Relaxed structures: P63/mmc Ti3AlC2(0001) on Fm-3m SrS(100)

15 cells of Ti3AlC2(0001) on 7 of SrS(100), with [1-210] along [01-3]; the film is strained by +4.0% and +0.0% in the plane and −1.0% along its normal. The learned potential PET-MAD placed the film on the substrate, for up to three pairs of terminations. DFT then relaxed up to 6 Å on each side of the interface, with the rest of the substrate held and the rest of the film rigid, and the same atoms of each slab alone.

The interface (30 Al, 60 C, 42 S, 42 Sr and 90 Ti atoms), relaxed in r2SCAN+rVV10:
264
Lattice="4.2603 8.5205 0 -12.7808 4.2603 0 0 0 48" pbc="T T F"
S -12.777 4.264 7.028
S -8.517 4.264 7.028
S -4.257 4.264 7.028
S 0.004 4.264 7.028
S -8.517 8.524 7.028
S -4.257 8.524 7.028
S 0.004 8.524 7.028
Sr -6.387 2.133 7.074
Sr -2.126 2.133 7.074
Sr -10.647 6.393 7.074
Sr -6.387 6.393 7.074
Sr -2.126 6.393 7.074
Sr 2.134 6.393 7.074
Sr -6.387 10.653 7.074
S -6.387 2.134 10.031
S -2.127 2.134 10.031
Sr -12.776 4.264 10.016
Sr -8.516 4.264 10.016
Sr -4.255 4.264 10.016
Sr 0.005 4.264 10.016
S -10.648 6.395 10.031
S -6.387 6.395 10.031
S -2.127 6.395 10.031
S 2.133 6.395 10.031
Sr -8.516 8.524 10.016
Sr -4.255 8.525 10.016
Sr 0.005 8.524 10.016
S -6.387 10.655 10.031
S 0 0 13.038
Sr -6.39 2.13 13.038
Sr -2.13 2.13 13.038
S -8.521 4.26 13.038
S -4.26 4.26 13.038
S 0 4.26 13.038
Sr -10.651 6.39 13.038
Sr -6.39 6.39 13.038
Sr -2.13 6.39 13.038
Sr 2.13 6.39 13.038
S -8.521 8.521 13.038
S -4.26 8.521 13.038
S 0 8.521 13.038
Sr -6.39 10.651 13.038
Sr 0 0 16.05
S -6.39 2.13 16.05
S -2.13 2.13 16.05
Sr -8.521 4.26 16.05
Sr -4.26 4.26 16.05
Sr 0 4.26 16.05
S -10.651 6.39 16.05
S -6.39 6.39 16.05
S -2.13 6.39 16.05
S 2.13 6.39 16.05
Sr -8.521 8.521 16.05
Sr -4.26 8.521 16.05
Sr 0 8.521 16.05
S -6.39 10.651 16.05
S -0.019 0.007 19.035
Sr -2.136 2.122 18.977
Sr -6.388 6.414 18.973
S -0.013 8.535 19.021
Sr -2.128 10.63 18.974
Sr -6.404 10.694 19.036
S -8.467 4.247 19.082
S -4.305 4.236 19.068
S -0.04 4.235 19.065
Sr -10.656 6.404 19.081
Sr -2.138 6.367 19.091
Sr 2.129 6.365 19.08
S -8.459 8.527 19.075
S -4.288 8.553 19.075
Sr -0.023 8.31 21.931
Sr -0.049 0.084 21.996
Sr -4.314 4.258 22.009
Sr -8.516 4.42 22.035
S -10.667 6.331 22
Sr -8.577 8.546 22.036
Sr -4.196 8.583 22.003
Sr 0.019 4.259 22.055
S -2.21 6.355 22.103
S 2.171 6.425 22.056
S -6.338 10.755 22.75
S -2.442 2.093 22.897
S -6.255 6.682 22.869
S -1.98 10.461 22.896
Ti -10.798 5.836 24.845
Ti -1.407 6.588 24.844
Ti 1.69 6.868 24.83
Ti -1.147 1.241 24.938
Ti -5.995 3.486 24.941
Ti -2.834 3.751 24.949
Ti -7.674 6.044 24.937
Ti -4.581 6.302 24.9
Ti -6.276 8.881 24.871
Ti -0.001 9.494 24.913
Ti -7.919 11.377 24.928
Ti -9.127 3.148 24.955
Ti -9.396 8.579 25.038
Ti -3.086 9.213 24.965
Ti 0.268 4.045 25.065
C -4.355 2.737 25.942
C -12.277 4.704 25.884
C -9.206 4.987 25.903
C -2.923 5.579 25.895
C 0.195 5.873 25.935
C -4.64 8.118 25.901
C -1.503 8.402 25.914
C 1.615 8.681 25.9
C -9.476 10.406 25.919
C -1.241 2.995 25.995
C -6.061 5.294 25.953
C -10.886 7.543 25.993
C -7.75 7.832 25.964
C -6.351 10.665 25.991
C -3.224 10.967 25.976
Ti -10.707 3.968 27.238
Ti -6.15 7.086 27.241
Ti -3.03 7.363 27.23
Ti 0.096 7.658 27.227
Ti 3.215 7.932 27.232
Ti -2.754 1.957 27.258
Ti 0.377 2.226 27.268
Ti -7.591 4.241 27.258
Ti -4.454 4.53 27.256
Ti -1.341 4.823 27.27
Ti 1.79 5.113 27.278
Ti -9.277 6.777 27.267
Ti -7.85 9.632 27.264
Ti -4.745 9.905 27.254
Ti -1.6 10.207 27.263
C -1.145 1.204 28.523
C -9.098 3.194 28.526
C -5.972 3.482 28.52
C -2.851 3.767 28.523
C 0.273 4.05 28.531
C -10.8 5.749 28.526
C -7.673 6.036 28.528
C -4.548 6.323 28.52
C -1.427 6.612 28.512
C 1.698 6.897 28.515
C -9.38 8.593 28.53
C -6.254 8.874 28.528
C -3.131 9.159 28.525
C -0.007 9.444 28.524
C -7.964 11.434 28.52
Ti -4.357 2.724 29.581
Ti -1.233 3.008 29.581
Ti -12.31 4.712 29.581
Ti -9.185 4.996 29.581
Ti -6.061 5.28 29.581
Ti -2.937 5.564 29.581
Ti 0.187 5.848 29.581
Ti -10.89 7.552 29.581
Ti -7.765 7.836 29.581
Ti -4.641 8.12 29.581
Ti -1.517 8.404 29.581
Ti 1.607 8.688 29.581
Ti -9.47 10.392 29.581
Ti -6.345 10.676 29.581
Ti -3.221 10.96 29.581
Al -2.742 1.967 31.85
Al 0.382 2.251 31.85
Al -10.695 3.955 31.85
Al -7.571 4.239 31.85
Al -4.446 4.524 31.85
Al -1.322 4.808 31.85
Al 1.802 5.092 31.85
Al -9.275 6.796 31.85
Al -6.15 7.08 31.85
Al -3.026 7.364 31.85
Al 0.098 7.648 31.85
Al 3.222 7.932 31.85
Al -7.855 9.636 31.85
Al -4.73 9.92 31.85
Al -1.606 10.204 31.85
Ti -4.357 2.724 34.12
Ti -1.232 3.008 34.12
Ti -12.309 4.712 34.12
Ti -9.185 4.996 34.12
Ti -6.061 5.28 34.12
Ti -2.937 5.564 34.12
Ti 0.187 5.848 34.12
Ti -10.889 7.552 34.12
Ti -7.765 7.836 34.12
Ti -4.641 8.12 34.12
Ti -1.517 8.404 34.12
Ti 1.608 8.688 34.12
Ti -9.469 10.392 34.12
Ti -6.345 10.676 34.12
Ti -3.221 10.96 34.12
C -1.143 1.209 35.173
C -9.095 3.197 35.173
C -5.971 3.481 35.173
C -2.847 3.765 35.173
C 0.278 4.049 35.173
C -10.799 5.753 35.173
C -7.675 6.037 35.173
C -4.551 6.321 35.173
C -1.427 6.605 35.173
C 1.698 6.889 35.173
C -9.379 8.593 35.173
C -6.255 8.877 35.173
C -3.131 9.161 35.173
C -0.006 9.445 35.173
C -7.959 11.434 35.173
Ti -2.753 1.966 36.45
Ti 0.372 2.25 36.45
Ti -10.705 3.954 36.45
Ti -7.581 4.238 36.45
Ti -4.457 4.522 36.45
Ti -1.333 4.806 36.45
Ti 1.792 5.09 36.45
Ti -9.285 6.795 36.45
Ti -6.161 7.078 36.45
Ti -3.037 7.363 36.45
Ti 0.088 7.647 36.45
Ti 3.212 7.931 36.45
Ti -7.865 9.635 36.45
Ti -4.741 9.919 36.45
Ti -1.617 10.203 36.45
C -4.358 2.725 37.724
C -1.234 3.009 37.724
C -12.311 4.713 37.724
C -9.187 4.997 37.724
C -6.062 5.281 37.724
C -2.938 5.565 37.724
C 0.186 5.849 37.724
C -10.891 7.553 37.724
C -7.767 7.837 37.724
C -4.642 8.121 37.724
C -1.518 8.405 37.724
C 1.606 8.689 37.724
C -9.471 10.393 37.724
C -6.346 10.677 37.724
C -3.222 10.961 37.724
Ti -1.145 1.21 38.787
Ti -9.097 3.198 38.787
Ti -5.973 3.482 38.787
Ti -2.849 3.766 38.787
Ti 0.275 4.05 38.787
Ti -10.801 5.754 38.787
Ti -7.677 6.038 38.787
Ti -4.553 6.322 38.787
Ti -1.429 6.606 38.787
Ti 1.696 6.89 38.787
Ti -9.381 8.594 38.787
Ti -6.257 8.878 38.787
Ti -3.133 9.162 38.787
Ti -0.009 9.446 38.787
Ti -7.961 11.434 38.787
Al -2.769 1.962 41.009
Al 0.355 2.246 41.009
Al -10.722 3.95 41.009
Al -7.598 4.234 41.009
Al -4.473 4.518 41.009
Al -1.349 4.802 41.009
Al 1.775 5.086 41.009
Al -9.302 6.79 41.009
Al -6.178 7.074 41.009
Al -3.053 7.358 41.009
Al 0.071 7.642 41.009
Al 3.195 7.926 41.009
Al -7.882 9.63 41.009
Al -4.757 9.914 41.009
Al -1.633 10.198 41.009

The strained slab of P63/mmc Ti3AlC2(0001) alone (30 Al, 60 C and 90 Ti atoms), relaxed in r2SCAN+rVV10:
180
Lattice="4.2603 8.5205 0 -12.7808 4.2603 0 0 0 30.24" pbc="T T F"
Ti -1.152 1.216 7.068
Ti -9.104 3.204 7.068
Ti -5.98 3.488 7.068
Ti -2.856 3.772 7.068
Ti 0.268 4.056 7.068
Ti -10.808 5.76 7.068
Ti -7.684 6.044 7.068
Ti -4.56 6.328 7.068
Ti -1.436 6.612 7.068
Ti 1.688 6.896 7.068
Ti -9.388 8.6 7.068
Ti -6.264 8.884 7.068
Ti -3.14 9.168 7.068
Ti -0.016 9.452 7.068
Ti -7.968 11.44 7.068
C -4.36 2.731 8.049
C -1.235 3.015 8.049
C -12.312 4.719 8.049
C -9.188 5.003 8.049
C -6.064 5.287 8.049
C -2.939 5.571 8.049
C 0.185 5.855 8.049
C -10.892 7.559 8.049
C -7.768 7.843 8.049
C -4.644 8.127 8.049
C -1.519 8.411 8.049
C 1.605 8.695 8.049
C -9.472 10.399 8.049
C -6.348 10.683 8.049
C -3.224 10.967 8.049
Ti -2.754 1.971 9.38
Ti 0.37 2.255 9.38
Ti -10.707 3.959 9.38
Ti -7.582 4.243 9.38
Ti -4.458 4.527 9.38
Ti -1.334 4.811 9.38
Ti 1.79 5.095 9.38
Ti -9.286 6.799 9.38
Ti -6.162 7.083 9.38
Ti -3.038 7.367 9.38
Ti 0.086 7.651 9.38
Ti 3.21 7.935 9.38
Ti -7.866 9.639 9.38
Ti -4.742 9.923 9.38
Ti -1.618 10.208 9.38
C -1.148 1.213 10.649
C -9.101 3.201 10.649
C -5.976 3.485 10.649
C -2.852 3.769 10.649
C 0.272 4.053 10.649
C -10.805 5.757 10.649
C -7.681 6.041 10.649
C -4.556 6.325 10.649
C -1.432 6.609 10.649
C 1.692 6.893 10.649
C -9.385 8.597 10.649
C -6.26 8.881 10.649
C -3.136 9.165 10.649
C -0.012 9.449 10.649
C -7.965 11.437 10.649
Ti -4.361 2.729 11.704
Ti -1.237 3.013 11.704
Ti -12.313 4.717 11.704
Ti -9.189 5.001 11.704
Ti -6.065 5.285 11.704
Ti -2.941 5.569 11.704
Ti 0.183 5.853 11.704
Ti -10.893 7.557 11.704
Ti -7.769 7.841 11.704
Ti -4.645 8.125 11.704
Ti -1.521 8.409 11.704
Ti 1.603 8.693 11.704
Ti -9.473 10.397 11.704
Ti -6.349 10.681 11.704
Ti -3.225 10.965 11.704
Al -2.746 1.972 13.972
Al 0.378 2.256 13.972
Al -10.698 3.96 13.972
Al -7.574 4.244 13.972
Al -4.45 4.528 13.972
Al -1.326 4.812 13.972
Al 1.798 5.096 13.972
Al -9.278 6.801 13.972
Al -6.154 7.085 13.972
Al -3.03 7.369 13.972
Al 0.094 7.653 13.972
Al 3.218 7.937 13.972
Al -7.858 9.641 13.972
Al -4.734 9.925 13.972
Al -1.61 10.209 13.972
Ti -4.361 2.728 16.242
Ti -1.236 3.012 16.242
Ti -12.313 4.716 16.242
Ti -9.189 5 16.242
Ti -6.065 5.285 16.242
Ti -2.94 5.569 16.242
Ti 0.184 5.853 16.242
Ti -10.893 7.557 16.242
Ti -7.769 7.841 16.242
Ti -4.644 8.125 16.242
Ti -1.52 8.409 16.242
Ti 1.604 8.693 16.242
Ti -9.473 10.397 16.242
Ti -6.349 10.681 16.242
Ti -3.225 10.965 16.242
C -1.146 1.214 17.295
C -9.099 3.202 17.295
C -5.975 3.486 17.295
C -2.85 3.77 17.295
C 0.274 4.054 17.295
C -10.803 5.758 17.295
C -7.679 6.042 17.295
C -4.554 6.326 17.295
C -1.43 6.61 17.295
C 1.694 6.894 17.295
C -9.383 8.598 17.295
C -6.259 8.882 17.295
C -3.134 9.166 17.295
C -0.01 9.45 17.295
C -7.963 11.438 17.295
Ti -2.756 1.971 18.573
Ti 0.368 2.255 18.573
Ti -10.709 3.959 18.573
Ti -7.585 4.243 18.573
Ti -4.46 4.527 18.573
Ti -1.336 4.811 18.573
Ti 1.788 5.095 18.573
Ti -9.289 6.799 18.573
Ti -6.165 7.083 18.573
Ti -3.04 7.367 18.573
Ti 0.084 7.651 18.573
Ti 3.208 7.935 18.573
Ti -7.869 9.639 18.573
Ti -4.745 9.924 18.573
Ti -1.62 10.207 18.573
C -4.362 2.73 19.846
C -1.238 3.014 19.846
C -12.315 4.718 19.846
C -9.191 5.002 19.846
C -6.066 5.286 19.846
C -2.942 5.57 19.846
C 0.182 5.854 19.846
C -10.895 7.558 19.846
C -7.77 7.842 19.846
C -4.646 8.126 19.846
C -1.522 8.41 19.846
C 1.602 8.694 19.846
C -9.475 10.398 19.846
C -6.35 10.682 19.846
C -3.226 10.966 19.846
Ti -1.148 1.215 20.909
Ti -9.101 3.203 20.909
Ti -5.977 3.487 20.909
Ti -2.853 3.771 20.909
Ti 0.272 4.055 20.909
Ti -10.805 5.759 20.909
Ti -7.681 6.043 20.909
Ti -4.557 6.327 20.909
Ti -1.432 6.611 20.909
Ti 1.692 6.895 20.909
Ti -9.385 8.599 20.909
Ti -6.261 8.883 20.909
Ti -3.136 9.167 20.909
Ti -0.012 9.451 20.909
Ti -7.965 11.439 20.909
Al -2.773 1.967 23.131
Al 0.351 2.251 23.131
Al -10.725 3.955 23.131
Al -7.601 4.239 23.131
Al -4.477 4.523 23.131
Al -1.353 4.807 23.131
Al 1.771 5.091 23.131
Al -9.305 6.795 23.131
Al -6.181 7.079 23.131
Al -3.057 7.363 23.131
Al 0.067 7.647 23.131
Al 3.191 7.931 23.131
Al -7.885 9.635 23.131
Al -4.761 9.919 23.131
Al -1.637 10.203 23.131

The interface (30 Al, 60 C, 42 S, 42 Sr and 90 Ti atoms), relaxed in r2SCAN+rVV10:
264
Lattice="4.2603 8.5205 0 -12.7808 4.2603 0 0 0 48" pbc="T T F"
Sr -6.387 2.133 7.046
Sr -2.126 2.133 7.046
S -12.777 4.264 7
S -8.517 4.264 7
S -4.257 4.264 7
S 0.004 4.264 7
Sr -10.647 6.393 7.046
Sr -6.387 6.393 7.046
Sr -2.126 6.393 7.046
Sr 2.134 6.393 7.046
S -8.517 8.524 7
S -4.257 8.524 7
S 0.004 8.524 7
Sr -6.387 10.653 7.046
S -6.387 2.134 10.003
S -2.127 2.134 10.003
Sr -12.776 4.264 9.988
Sr -8.516 4.264 9.988
Sr -4.255 4.264 9.988
Sr 0.005 4.264 9.988
S -10.648 6.395 10.003
S -6.387 6.395 10.003
S -2.127 6.395 10.003
S 2.133 6.395 10.003
Sr -8.516 8.524 9.988
Sr -4.255 8.525 9.988
Sr 0.005 8.524 9.988
S -6.387 10.655 10.003
S 0 0 13.01
Sr -6.39 2.13 13.01
Sr -2.13 2.13 13.01
S -8.521 4.26 13.01
S -4.26 4.26 13.01
S 0 4.26 13.01
Sr -10.651 6.39 13.01
Sr -6.39 6.39 13.01
Sr -2.13 6.39 13.01
Sr 2.13 6.39 13.01
S -8.521 8.521 13.01
S -4.26 8.521 13.01
S 0 8.521 13.01
Sr -6.39 10.651 13.01
Sr 0 0 16.023
S -6.39 2.13 16.023
S -2.13 2.13 16.023
Sr -8.521 4.26 16.023
Sr -4.26 4.26 16.023
Sr 0 4.26 16.023
S -10.651 6.39 16.023
S -6.39 6.39 16.023
S -2.13 6.39 16.023
S 2.13 6.39 16.023
Sr -8.521 8.521 16.023
Sr -4.26 8.521 16.023
Sr 0 8.521 16.023
S -6.39 10.651 16.023
Sr -2.138 2.099 19.042
S -8.464 4.245 19.027
S -0.061 4.239 19.03
Sr -10.655 6.375 18.993
Sr -6.389 6.401 19.044
Sr -2.14 6.397 19.049
Sr 2.125 6.364 18.974
S -8.512 8.483 18.982
S -4.244 8.519 19.025
S -0.014 8.517 19.047
S 4.23 8.529 18.981
Sr -6.401 10.648 18.962
Sr -2.118 10.629 19.046
S -4.262 4.242 19.059
S 2.115 6.336 21.834
S -6.416 10.633 21.812
S -10.666 6.34 21.896
Sr -8.599 4.236 22.007
Sr 0.061 4.24 22.017
Sr -4.259 4.251 22.023
Sr -8.578 8.534 21.981
Sr -4.325 8.579 22.024
Sr -8.485 12.702 21.966
S -2.26 6.461 22.126
Sr 0.039 8.405 22.073
S -6.36 6.425 22.192
S -2.159 2.053 22.307
S -1.992 10.57 22.279
Al -6.257 6.621 24.724
Al -2.403 6.763 24.721
Al -2.306 1.86 24.821
Al -5.843 2.084 24.785
Al 0.706 2.107 25.12
Al -10.514 3.67 25.131
Al -7.703 4.062 25.141
Al -9.108 6.595 25.125
Al 0.365 7.139 25.11
Al 3.464 7.578 25.11
Al -4.642 9.878 25.099
Al -4.085 4.339 25.159
Al -0.831 4.494 25.182
Al 2.061 4.769 25.156
Al -7.627 9.451 25.157
Ti -4.452 7.858 27.141
Ti -4.142 2.476 27.19
Ti -5.886 5.015 27.211
Ti -2.693 5.3 27.247
Ti -1.31 8.128 27.177
Ti 1.819 8.416 27.208
Ti -3.049 10.736 27.241
Ti -1.009 2.744 27.272
Ti -12.108 4.46 27.292
Ti -9.027 4.758 27.343
Ti 0.428 5.575 27.343
Ti -10.678 7.293 27.32
Ti -7.572 7.578 27.268
Ti -9.261 10.133 27.311
Ti -6.158 10.446 27.303
C -2.938 8.894 28.244
C -0.951 0.949 28.326
C -5.757 3.228 28.29
C -2.646 3.504 28.313
C -7.469 5.784 28.336
C -4.348 6.069 28.263
C -1.214 6.369 28.328
C -6.036 8.61 28.298
C 0.184 9.184 28.251
C 0.481 3.778 28.382
C -10.618 5.503 28.382
C 1.914 6.652 28.356
C -9.16 8.335 28.365
C -7.765 11.185 28.368
C -4.633 11.466 28.363
Ti -2.557 1.708 29.583
Ti 0.57 1.996 29.622
Ti -10.504 3.697 29.63
Ti -7.363 3.983 29.606
Ti -4.252 4.268 29.579
Ti -1.13 4.552 29.613
Ti 2.006 4.837 29.632
Ti -9.067 6.546 29.628
Ti -5.94 6.823 29.58
Ti -2.837 7.115 29.569
Ti 0.29 7.407 29.595
Ti 3.411 7.683 29.609
Ti -7.65 9.374 29.617
Ti -4.528 9.651 29.588
Ti -1.41 9.946 29.568
C -4.149 2.471 30.889
C -1.025 2.755 30.889
C -12.102 4.459 30.889
C -8.978 4.744 30.889
C -5.853 5.027 30.889
C -2.729 5.312 30.889
C 0.395 5.596 30.889
C -10.682 7.3 30.889
C -7.558 7.584 30.889
C -4.433 7.868 30.889
C -1.309 8.152 30.889
C 1.815 8.436 30.889
C -9.262 10.14 30.889
C -6.137 10.424 30.889
C -3.013 10.708 30.889
Ti -0.935 0.956 31.944
Ti -5.763 3.228 31.944
Ti -2.639 3.512 31.944
Ti 0.485 3.796 31.944
Ti -10.591 5.5 31.944
Ti -7.467 5.784 31.944
Ti -4.343 6.068 31.944
Ti -1.219 6.352 31.944
Ti 1.905 6.636 31.944
Ti -9.171 8.34 31.944
Ti -6.047 8.624 31.944
Ti -2.923 8.908 31.944
Ti 0.201 9.192 31.944
Ti -7.751 11.18 31.944
Ti -4.627 11.464 31.944
Al -2.55 1.711 34.213
Al 0.575 1.995 34.213
Al -10.502 3.699 34.213
Al -7.378 3.983 34.213
Al -4.254 4.267 34.213
Al -1.13 4.551 34.213
Al 1.995 4.835 34.213
Al -9.082 6.539 34.213
Al -5.958 6.823 34.213
Al -2.834 7.107 34.213
Al 0.29 7.391 34.213
Al 3.415 7.675 34.213
Al -7.662 9.379 34.213
Al -4.538 9.663 34.213
Al -1.414 9.947 34.213
Ti -0.935 0.955 36.482
Ti -5.763 3.227 36.482
Ti -2.639 3.511 36.482
Ti 0.485 3.795 36.482
Ti -10.592 5.499 36.482
Ti -7.468 5.783 36.482
Ti -4.343 6.067 36.482
Ti -1.219 6.351 36.482
Ti 1.905 6.635 36.482
Ti -9.172 8.339 36.482
Ti -6.048 8.623 36.482
Ti -2.923 8.908 36.482
Ti 0.201 9.191 36.482
Ti -7.752 11.18 36.482
Ti -4.627 11.464 36.482
C -4.149 2.47 37.532
C -1.025 2.754 37.532
C -12.102 4.458 37.532
C -8.978 4.742 37.532
C -5.853 5.026 37.532
C -2.729 5.31 37.532
C 0.395 5.594 37.532
C -10.682 7.298 37.532
C -7.558 7.582 37.532
C -4.433 7.866 37.532
C -1.309 8.15 37.532
C 1.815 8.434 37.532
C -9.262 10.138 37.532
C -6.138 10.422 37.532
C -3.013 10.707 37.532
Ti -2.54 1.713 38.79
Ti 0.584 1.997 38.79
Ti -10.493 3.701 38.79
Ti -7.369 3.986 38.79
Ti -4.244 4.269 38.79
Ti -1.12 4.553 38.79
Ti 2.004 4.838 38.79
Ti -9.073 6.542 38.79
Ti -5.948 6.826 38.79
Ti -2.824 7.11 38.79
Ti 0.3 7.394 38.79
Ti 3.424 7.678 38.79
Ti -7.652 9.382 38.79
Ti -4.528 9.666 38.79
Ti -1.404 9.95 38.79
C -0.931 0.954 40.121
C -5.759 3.226 40.121
C -2.635 3.51 40.121
C 0.489 3.794 40.121
C -10.587 5.498 40.121
C -7.463 5.782 40.121
C -4.339 6.066 40.121
C -1.215 6.35 40.121
C 1.909 6.634 40.121
C -9.167 8.338 40.121
C -6.043 8.622 40.121
C -2.919 8.906 40.121
C 0.205 9.19 40.121
C -7.747 11.178 40.121
C -4.623 11.462 40.121
Ti -4.138 2.472 41.077
Ti -1.014 2.756 41.077
Ti -12.091 4.46 41.077
Ti -8.966 4.744 41.077
Ti -5.842 5.028 41.077
Ti -2.718 5.312 41.077
Ti 0.406 5.596 41.077
Ti -10.671 7.3 41.077
Ti -7.546 7.584 41.077
Ti -4.422 7.868 41.077
Ti -1.298 8.152 41.077
Ti 1.826 8.436 41.077
Ti -9.251 10.14 41.077
Ti -6.126 10.425 41.077
Ti -3.002 10.709 41.077

The strained slab of P63/mmc Ti3AlC2(0001) alone (30 Al, 60 C and 90 Ti atoms), relaxed in r2SCAN+rVV10:
180
Lattice="4.2603 8.5205 0 -12.7808 4.2603 0 0 0 30.24" pbc="T T F"
Al -2.527 1.7 7.107
Al 0.597 1.984 7.107
Al -10.479 3.688 7.107
Al -7.356 3.972 7.107
Al -4.231 4.256 7.107
Al -1.107 4.54 7.107
Al 2.017 4.824 7.107
Al -9.06 6.528 7.107
Al -5.935 6.812 7.107
Al -2.811 7.096 7.107
Al 0.313 7.38 7.107
Al 3.437 7.664 7.107
Al -7.639 9.368 7.107
Al -4.515 9.652 7.107
Al -1.391 9.936 7.107
Ti -4.16 2.454 9.311
Ti -1.036 2.738 9.312
Ti -12.112 4.442 9.311
Ti -8.988 4.726 9.312
Ti -5.864 5.01 9.311
Ti -2.74 5.294 9.311
Ti 0.384 5.578 9.312
Ti -10.692 7.282 9.312
Ti -7.568 7.566 9.312
Ti -4.444 7.85 9.311
Ti -1.32 8.134 9.312
Ti 1.805 8.418 9.312
Ti -9.272 10.122 9.311
Ti -6.148 10.406 9.311
Ti -3.024 10.69 9.312
C -0.945 0.94 10.384
C -5.773 3.212 10.384
C -2.649 3.496 10.384
C 0.475 3.78 10.384
C -10.601 5.484 10.384
C -7.477 5.768 10.384
C -4.353 6.052 10.384
C -1.229 6.336 10.384
C 1.896 6.62 10.384
C -9.181 8.324 10.384
C -6.057 8.608 10.384
C -2.933 8.892 10.384
C 0.192 9.176 10.384
C -7.761 11.164 10.384
C -4.637 11.448 10.384
Ti -2.551 1.698 11.656
Ti 0.573 1.982 11.656
Ti -10.503 3.686 11.656
Ti -7.379 3.97 11.656
Ti -4.255 4.254 11.656
Ti -1.131 4.538 11.656
Ti 1.994 4.822 11.656
Ti -9.083 6.526 11.656
Ti -5.959 6.81 11.656
Ti -2.835 7.094 11.656
Ti 0.289 7.378 11.656
Ti 3.413 7.662 11.656
Ti -7.663 9.366 11.656
Ti -4.539 9.65 11.656
Ti -1.415 9.934 11.656
C -4.155 2.456 12.945
C -1.031 2.74 12.945
C -12.108 4.444 12.945
C -8.983 4.728 12.945
C -5.859 5.012 12.945
C -2.735 5.296 12.945
C 0.389 5.581 12.945
C -10.688 7.285 12.945
C -7.564 7.569 12.945
C -4.439 7.853 12.945
C -1.315 8.137 12.945
C 1.809 8.421 12.945
C -9.268 10.125 12.945
C -6.143 10.409 12.945
C -3.019 10.693 12.945
Ti -0.941 0.941 14
Ti -5.769 3.213 14
Ti -2.645 3.497 14
Ti 0.479 3.781 14
Ti -10.597 5.485 14
Ti -7.473 5.769 14
Ti -4.349 6.053 14
Ti -1.225 6.337 14
Ti 1.899 6.621 14
Ti -9.177 8.325 14
Ti -6.053 8.609 14
Ti -2.929 8.893 14
Ti 0.195 9.177 14
Ti -7.757 11.165 14
Ti -4.633 11.449 14
Al -2.555 1.696 16.269
Al 0.569 1.98 16.269
Al -10.508 3.684 16.269
Al -7.384 3.968 16.269
Al -4.26 4.252 16.269
Al -1.136 4.536 16.269
Al 1.989 4.82 16.269
Al -9.088 6.524 16.269
Al -5.964 6.808 16.269
Al -2.84 7.092 16.269
Al 0.285 7.376 16.269
Al 3.409 7.66 16.269
Al -7.668 9.364 16.269
Al -4.544 9.648 16.269
Al -1.419 9.932 16.269
Ti -0.941 0.94 18.538
Ti -5.769 3.212 18.538
Ti -2.645 3.496 18.538
Ti 0.479 3.78 18.538
Ti -10.598 5.484 18.538
Ti -7.473 5.768 18.538
Ti -4.349 6.052 18.538
Ti -1.225 6.336 18.538
Ti 1.899 6.62 18.538
Ti -9.178 8.324 18.538
Ti -6.053 8.608 18.538
Ti -2.929 8.892 18.538
Ti 0.195 9.176 18.538
Ti -7.758 11.165 18.538
Ti -4.633 11.449 18.538
C -4.155 2.455 19.588
C -1.031 2.739 19.588
C -12.108 4.443 19.588
C -8.983 4.727 19.588
C -5.859 5.011 19.588
C -2.735 5.295 19.588
C 0.389 5.579 19.588
C -10.688 7.283 19.588
C -7.563 7.567 19.588
C -4.439 7.851 19.588
C -1.315 8.135 19.588
C 1.809 8.419 19.588
C -9.268 10.123 19.588
C -6.143 10.407 19.588
C -3.019 10.691 19.588
Ti -2.546 1.698 20.845
Ti 0.578 1.982 20.845
Ti -10.499 3.686 20.845
Ti -7.374 3.97 20.845
Ti -4.25 4.254 20.845
Ti -1.126 4.538 20.845
Ti 1.998 4.822 20.845
Ti -9.079 6.527 20.845
Ti -5.954 6.811 20.845
Ti -2.83 7.095 20.845
Ti 0.294 7.379 20.845
Ti 3.418 7.663 20.845
Ti -7.658 9.367 20.845
Ti -4.534 9.651 20.845
Ti -1.41 9.935 20.845
C -0.937 0.939 22.177
C -5.765 3.211 22.177
C -2.641 3.495 22.177
C 0.483 3.779 22.177
C -10.593 5.483 22.177
C -7.469 5.767 22.177
C -4.345 6.051 22.177
C -1.221 6.335 22.177
C 1.903 6.619 22.177
C -9.173 8.323 22.177
C -6.049 8.607 22.177
C -2.925 8.891 22.177
C 0.199 9.175 22.177
C -7.753 11.163 22.177
C -4.629 11.447 22.177
Ti -4.144 2.457 23.133
Ti -1.02 2.741 23.133
Ti -12.097 4.445 23.133
Ti -8.972 4.729 23.133
Ti -5.848 5.013 23.133
Ti -2.724 5.297 23.133
Ti 0.4 5.581 23.133
Ti -10.676 7.285 23.133
Ti -7.552 7.569 23.133
Ti -4.428 7.853 23.133
Ti -1.304 8.137 23.133
Ti 1.82 8.421 23.133
Ti -9.256 10.125 23.133
Ti -6.132 10.409 23.133
Ti -3.008 10.693 23.133
